Relaxed structures: Ti3PtSe6

One point defect at a time was put into Ti3PtSe6: Pt-on-Ti antisite (site 2 of 2); O interstitial. The perfect cell has 30 atoms. Its lattice was held, and the atoms relaxed.

A neutral Pt-on-Ti antisite (site 2 of 2) in Ti3PtSe6 (R-3), 30-atom cell, relaxed in r2SCAN:
30
Lattice="3.1031 -5.3748 0 3.1031 5.3748 0 0 0 18.3391" pbc="T T T"
Pt 6.192 0.017 0.098
Se 5.115 -1.841 1.528
Se 2.122 0.01 1.523
Se 5.112 1.86 1.532
Ti 6.19 0.009 3.029
Ti 3.079 -1.788 3.071
Ti 3.08 1.804 3.085
Se 4.07 -3.588 4.584
Se 1.032 -1.739 4.585
Se 4.148 -0.031 4.582
Pt 3.094 1.778 6.097
Se 2.112 -3.611 7.623
Se 5.148 -1.791 7.623
Se 2.052 -0.071 7.623
Ti 3.106 1.757 9.137
Ti 3.108 5.339 9.135
Ti 3.096 -1.823 9.173
Se 4.172 0.004 10.678
Se 1.062 1.714 10.671
Se 4.091 3.542 10.677
Pt 3.128 -1.85 12.181
Se 2.121 0.053 13.685
Se 2.094 -3.582 13.801
Se 2.115 3.598 13.79
Pt 0.119 0.02 15.219
Ti 3.015 -1.727 15.277
Ti 3.02 1.799 15.352
Se 4.206 0.033 16.731
Se 4.14 -3.544 16.845
Se 1.033 -1.784 16.836

A neutral Pt-on-Ti antisite (site 2 of 2) in Ti3PtSe6 (R-3), 30-atom cell, relaxed in PBEsol:
30
Lattice="3.0383 -5.2626 0 3.0383 5.2626 0 0 0 18.1452" pbc="T T T"
Pt 6.051 0.02 0.091
Se 4.984 -1.838 1.468
Se 2.112 0.015 1.459
Se 4.968 1.845 1.477
Ti 3.006 -1.752 3.034
Ti 6.055 0.006 2.979
Ti 3.002 1.763 3.067
Se 3.941 -3.524 4.572
Se 1.013 -1.674 4.572
Se 4.079 -0.063 4.569
Pt 3.023 1.737 6.029
Se 2.096 -3.534 7.499
Se 5.009 -1.732 7.501
Se 1.991 -0.11 7.496
Ti 3.037 1.71 9.012
Ti 3.037 5.218 9.032
Ti 3.021 -1.784 9.093
Se 4.096 0.027 10.602
Se 1.052 1.647 10.587
Se 3.967 3.446 10.601
Pt 3.068 -1.845 12.06
Se 2.108 0.112 13.418
Se 2.111 3.54 13.649
Se 2.069 -3.54 13.675
Ti 2.893 -1.635 15.092
Pt 0.272 0.034 15.098
Ti 2.88 1.725 15.191
Se 4.125 0.038 16.541
Se 4.076 3.464 16.727
Se 4.061 -3.376 16.767

A neutral O interstitial in Ti3PtSe6 (R-3), 30-atom cell, relaxed in r2SCAN:
31
Lattice="3.1031 -5.3748 0 3.1031 5.3748 0 0 0 18.3391" pbc="T T T"
Pt 3.071 -5.203 0.103
Se 5.027 -1.856 1.592
Se 2.01 0.025 1.587
Se 5.051 1.867 1.576
Ti 3.018 -1.797 3.119
Ti 6.096 -0.024 3.072
Ti 2.975 1.832 3.13
Se 3.968 -3.614 4.633
Se 4.053 -0.05 4.609
Se 4.053 3.623 4.621
Pt 2.985 1.691 6.118
Se 5.004 -1.922 7.614
Se 1.919 -0.229 7.607
Se 5.082 1.614 7.613
Ti 2.946 1.633 9.108
Ti 3.008 5.209 9.11
Ti 2.934 -2.006 9.161
Se 4.01 -0.191 10.597
Se 0.969 1.549 10.666
Se 3.938 3.424 10.67
Pt 2.982 -1.936 12.158
Se 4.953 1.372 13.05
Se 5.134 -1.719 13.822
Se 2.08 0.013 13.882
Ti 3.031 -4.867 15.223
Ti 3.359 1.94 15.153
O 2.143 -3.085 15.366
Ti 3.261 -1.611 15.55
Se 1.375 1.967 16.835
Se 0.942 -1.403 16.865
Se 4.128 0.169 16.992

A neutral O interstitial in Ti3PtSe6 (R-3), 30-atom cell, relaxed in PBEsol:
31
Lattice="3.0383 -5.2626 0 3.0383 5.2626 0 0 0 18.1452" pbc="T T T"
Pt 3.012 -5.16 0.077
Se 4.974 -1.79 1.515
Se 2.057 0.053 1.531
Se 4.966 1.88 1.503
Ti 6.021 0.032 3.022
Ti 2.989 -1.72 3.073
Ti 2.981 1.805 3.1
Se 3.907 -3.495 4.61
Se 0.986 -1.653 4.609
Se 4.045 -0.038 4.602
Pt 2.961 1.728 6.06
Se 4.914 -1.766 7.514
Se 1.904 -0.157 7.502
Se 5.049 1.684 7.508
Ti 5.991 -0.081 9.037
Ti 2.934 1.67 9.016
Ti 2.917 -1.873 9.08
Se 3.986 -0.042 10.581
Se 0.992 1.583 10.612
Se 3.851 3.427 10.602
Pt 2.91 -1.883 12.058
Se 4.762 1.315 12.912
Se 5.039 -1.769 13.626
Se 1.92 -0.071 13.668
Ti 3.158 1.717 15.028
Ti 2.858 -4.935 15.065
O 2.008 -3.152 15.139
Ti 3.162 -1.666 15.3
Se 0.9 -1.55 16.694
Se 1.235 1.839 16.734
Se 3.915 0.036 16.846
